Relaxed point defects in MgGa2SiN4 (I-42m)

Each is one defect in a periodic cell, named by the atoms that it adds and removes. Nearby atoms may have rearranged, and its site needn't be the most stable one. Unless it was free, the lattice is the bulk crystal's, which may come from another functional.

One Ga vacancy (Ga19Mg10N40Si10, atomic moments summing to 2.1 μB), loosely relaxed in HSE06:
79
Lattice="-4.538 0 8.5054 -9.076 4.538 0 -6.807 -6.807 -4.2527" pbc="T T T"
Mg -15.843 -2.242 -4.223
N -8.194 -5.658 -3.336
N -10.083 -3.526 -3.232
Ga -13.587 -2.295 -2.151
Ga -11.334 -4.543 -2.128
Ga -9.096 -2.247 -2.144
Ga -11.353 0.011 -2.131
N -10.345 -5.814 -1.024
N -12.33 -3.285 -1.03
N -10.362 -1.253 -1.033
N -5.799 -1.263 -1.025
N -12.331 1.288 -1.027
N -7.808 1.262 -1.027
N -7.93 -3.149 -0.923
N -14.749 -1.397 -0.914
Mg -9.054 -4.565 -0.027
Mg -13.612 -4.537 0.005
Si -15.899 -2.304 0.022
Si -11.346 -2.266 -0.004
Si -6.799 -2.236 0.018
Mg -13.628 0.043 -0.04
Mg -9.078 -0.005 -0.001
Mg -4.534 0.001 0.007
Si -11.334 2.277 0.013
Si -6.806 2.261 0
N -14.888 -3.293 1.044
N -10.338 -3.271 1.019
N -5.803 -3.258 1.021
N -16.886 -1.281 1.026
N -12.359 -1.261 1.015
N -3.282 -1.277 1.033
N -10.337 1.264 1.031
N -5.799 1.266 1.03
N -7.805 3.261 1.026
N -7.805 -1.244 1.05
Ga -11.338 -4.533 2.124
Ga -18.158 -2.275 2.123
Ga -13.616 -2.263 2.115
Ga -9.078 -2.27 2.125
Ga -4.542 -2.272 2.133
Ga -15.87 -0.005 2.099
Ga -11.348 -0.006 2.123
Ga -6.802 0.014 2.143
Ga -2.287 -0.019 2.145
Ga -9.076 2.268 2.127
N -10.065 -5.536 3.218
N -17.156 -3.544 3.223
N -12.621 -3.537 3.214
N -8.053 -3.545 3.198
N -14.614 -0.997 3.218
N -10.084 -1.007 3.232
N -5.536 -0.999 3.233
N -12.616 0.996 3.222
N -8.078 1.006 3.232
N -10.085 3.53 3.227
Si -13.643 -4.518 4.228
Si -9.045 -4.55 4.23
Mg -15.882 -2.27 4.232
Mg -6.814 -2.267 4.247
Mg -11.355 2.259 4.249
Mg -11.377 -2.293 4.282
Si -13.622 0.008 4.251
Si -9.079 -0.002 4.256
Si -4.539 0.001 4.261
N -9.957 -3.417 5.171
N -17.142 -1.012 5.271
N -12.622 -0.995 5.273
N -8.059 -0.986 5.282
N -14.624 1.01 5.278
N -10.093 0.995 5.275
N -5.537 1.006 5.284
N -12.613 3.529 5.279
Ga -9.057 -2.248 6.392
Ga -11.352 -0.007 6.378
Ga -6.797 0.008 6.387
Ga -13.617 2.27 6.385
Ga -9.096 2.252 6.376
N -5.793 -1.257 7.493
N -7.829 1.266 7.468

One Ga vacancy (Ga19Mg10N40Si10, charge -1, atomic moments summing to 1.4 μB), relaxed in HSE06:
79
Lattice="-4.538 0 8.5054 -9.076 4.538 0 -6.807 -6.807 -4.2527" pbc="T T T"
Mg -6.805 -6.732 -4.16
N -8.158 -5.582 -3.281
N -10.102 -3.527 -3.246
Ga -9.133 -2.25 -2.171
Ga -11.337 -4.539 -2.124
Ga -13.645 -2.257 -2.091
Ga -11.358 0.002 -2.134
N -10.352 -5.824 -1.032
N -12.326 -3.289 -1.025
N -14.796 -1.336 -0.956
N -10.36 -1.252 -1.029
N -5.796 -1.263 -1.026
N -12.339 1.264 -1.02
N -7.813 1.254 -1.026
N -7.976 -3.089 -0.874
Mg -9.045 -4.602 -0.048
Mg -13.618 -4.526 0.013
Si -15.844 -2.265 -0.031
Si -11.342 -2.279 -0.002
Si -6.78 -2.215 0.044
Mg -13.65 -0.018 -0.043
Mg -9.082 -0.001 0.004
Mg -4.515 0.012 0.019
Si -11.338 2.267 0.012
Si -6.817 2.266 0.004
N -10.321 -3.286 1.012
N -5.798 -3.256 1.023
N -16.878 -1.286 1.024
N -12.335 -1.275 1.032
N -3.277 -1.289 1.032
N -10.341 1.256 1.036
N -5.807 1.264 1.028
N -7.808 3.261 1.029
N -14.905 -3.304 1.051
N -7.806 -1.238 1.058
Ga -11.341 -4.54 2.128
Ga -18.151 -2.281 2.112
Ga -13.625 -2.288 2.103
Ga -9.079 -2.28 2.123
Ga -4.526 -2.269 2.128
Ga -15.866 -0.018 2.084
Ga -11.347 -0.016 2.128
Ga -2.232 0.031 2.099
Ga -9.079 2.279 2.132
Ga -6.8 0.025 2.154
N -10.06 -5.543 3.218
N -17.171 -3.551 3.219
N -12.629 -3.554 3.207
N -8.04 -3.541 3.194
N -14.617 -1.004 3.214
N -10.08 -1.025 3.237
N -5.542 -1.009 3.229
N -12.613 0.996 3.226
N -8.081 1.002 3.24
N -10.081 3.527 3.226
Si -9.019 -4.569 4.206
Mg -15.896 -2.285 4.225
Si -13.623 0 4.24
Mg -11.345 2.275 4.237
Si -13.619 -4.574 4.26
Mg -11.405 -2.304 4.258
Mg -6.805 -2.268 4.253
Si -9.082 -0.009 4.258
Si -4.538 -0.004 4.251
N -9.906 -3.372 5.123
N -17.144 -1.015 5.268
N -12.627 -1.003 5.272
N -8.055 -0.987 5.287
N -14.618 1.001 5.277
N -10.102 0.985 5.267
N -5.532 0.999 5.281
N -12.618 3.525 5.276
Ga -9.03 -2.236 6.414
Ga -11.356 -0.005 6.372
Ga -6.791 0.019 6.408
Ga -13.619 2.275 6.391
Ga -9.097 2.255 6.369
N -5.791 -1.267 7.497
N -7.848 1.271 7.451

One Ga vacancy (Ga19Mg10N40Si10, charge -2, atomic moments summing to 0.7 μB), loosely relaxed in HSE06:
79
Lattice="-4.538 0 8.5054 -9.076 4.538 0 -6.807 -6.807 -4.2527" pbc="T T T"
Mg -6.805 -6.742 -4.169
N -8.176 -5.626 -3.317
N -10.093 -3.529 -3.241
Ga -11.322 -4.533 -2.118
Ga -13.638 -2.27 -2.092
Ga -9.07 -2.288 -2.111
Ga -11.363 0.001 -2.129
N -10.336 -5.814 -1.019
N -12.324 -3.295 -1.02
N -7.88 -3.134 -0.97
N -14.782 -1.376 -0.954
N -10.376 -1.246 -1.033
N -5.792 -1.235 -1.01
N -12.352 1.269 -1.022
N -7.814 1.256 -1.025
Mg -8.978 -4.538 -0.104
Mg -13.683 -0.013 -0.057
Mg -13.617 -4.524 0.022
Si -15.84 -2.275 -0.029
Si -11.345 -2.272 -0.002
Si -6.842 -2.248 -0.011
Mg -9.076 -0.023 0.001
Mg -4.52 0.014 0.03
Si -11.346 2.264 0.012
Si -6.815 2.264 0.007
N -10.327 -3.279 1.014
N -5.814 -3.248 1.019
N -16.877 -1.286 1.017
N -12.349 -1.27 1.033
N -3.282 -1.295 1.036
N -10.343 1.251 1.031
N -5.804 1.274 1.041
N -7.812 3.255 1.027
N -14.909 -3.31 1.066
N -7.792 -1.22 1.079
Ga -11.331 -4.527 2.128
Ga -18.145 -2.271 2.11
Ga -13.625 -2.288 2.111
Ga -9.071 -2.27 2.109
Ga -4.549 -2.271 2.115
Ga -15.866 -0.011 2.073
Ga -11.357 -0.016 2.129
Ga -2.23 0.029 2.099
Ga -9.082 2.273 2.133
Ga -6.802 0.021 2.155
N -10.058 -5.54 3.222
N -12.627 -3.554 3.214
N -17.171 -3.546 3.225
N -8.041 -3.542 3.193
N -14.62 -1.001 3.215
N -10.088 -1.019 3.239
N -5.533 -0.997 3.24
N -12.627 1 3.223
N -8.08 1.01 3.25
N -10.084 3.517 3.23
Si -9.02 -4.564 4.21
Mg -15.882 -2.286 4.239
Mg -6.812 -2.26 4.248
Si -13.628 0.002 4.247
Mg -11.356 2.273 4.235
Si -13.619 -4.582 4.265
Mg -11.413 -2.309 4.292
Si -9.086 -0.005 4.258
Si -4.527 0.006 4.257
N -9.896 -3.362 5.122
N -17.146 -1.017 5.265
N -12.634 -0.99 5.273
N -8.058 -0.982 5.287
N -14.629 1.009 5.275
N -10.11 0.99 5.263
N -5.528 1.003 5.29
N -12.614 3.528 5.284
Ga -9.053 -2.221 6.427
Ga -11.356 -0.012 6.376
Ga -6.796 0.021 6.411
Ga -13.621 2.272 6.391
Ga -9.104 2.251 6.373
N -7.857 1.27 7.448
N -5.798 -1.277 7.49

One Ga vacancy (Ga19Mg10N40Si10, charge -3), relaxed in HSE06:
79
Lattice="-4.538 0 8.5054 -9.076 4.538 0 -6.807 -6.807 -4.2527" pbc="T T T"
Mg -6.793 -6.709 -4.157
N -8.195 -5.631 -3.309
N -10.1 -3.524 -3.247
Ga -11.318 -4.532 -2.123
Ga -9.063 -2.294 -2.11
Ga -13.625 -2.25 -2.111
Ga -11.367 0.001 -2.132
N -10.34 -5.817 -1.017
N -12.316 -3.291 -1.025
N -14.78 -1.402 -0.952
N -10.374 -1.247 -1.032
N -5.795 -1.242 -1.015
N -12.336 1.284 -1.029
N -7.81 1.257 -1.024
N -7.912 -3.132 -0.938
Mg -8.991 -4.537 -0.081
Mg -13.696 0.005 -0.109
Mg -13.611 -4.515 0.018
Si -15.839 -2.284 -0.025
Si -11.344 -2.266 0.002
Si -6.851 -2.25 -0.015
Mg -9.075 -0.026 0.003
Mg -4.522 -0.005 0.011
Si -11.346 2.272 0.007
Si -6.811 2.265 0.008
N -10.338 -3.273 1.028
N -5.805 -3.249 1.004
N -16.876 -1.299 1.014
N -12.357 -1.257 1.019
N -3.286 -1.297 1.041
N -10.338 1.258 1.025
N -5.797 1.269 1.037
N -7.809 3.26 1.021
N -14.907 -3.317 1.071
N -7.789 -1.211 1.086
Ga -11.33 -4.528 2.142
Ga -18.15 -2.251 2.123
Ga -13.617 -2.283 2.109
Ga -9.063 -2.277 2.129
Ga -4.553 -2.282 2.113
Ga -15.866 -0.009 2.064
Ga -11.352 -0.016 2.122
Ga -2.237 0.023 2.104
Ga -9.082 2.281 2.127
Ga -6.799 0.021 2.158
N -10.051 -5.527 3.22
N -12.634 -3.552 3.215
N -8.017 -3.56 3.164
N -17.172 -3.547 3.222
N -14.611 -1 3.207
N -10.083 -0.997 3.23
N -5.53 -1 3.245
N -12.622 0.997 3.224
N -8.076 1.025 3.244
N -10.089 3.51 3.235
Mg -15.883 -2.272 4.23
Mg -6.831 -2.272 4.248
Si -13.622 -0.006 4.248
Mg -11.359 2.27 4.239
Si -13.623 -4.578 4.268
Si -9.057 -4.492 4.259
Mg -11.352 -2.36 4.33
Si -9.079 0.002 4.257
Si -4.529 0.007 4.265
N -9.942 -3.43 5.182
N -17.126 -1.015 5.254
N -12.623 -1 5.266
N -8.05 -0.963 5.282
N -14.62 1.008 5.275
N -10.113 0.995 5.264
N -5.533 1.006 5.29
N -12.613 3.528 5.288
Ga -9.099 -2.282 6.353
Ga -11.351 -0.024 6.377
Ga -6.804 0.019 6.408
Ga -9.106 2.249 6.375
Ga -13.621 2.273 6.395
N -5.789 -1.263 7.495
N -7.86 1.272 7.451
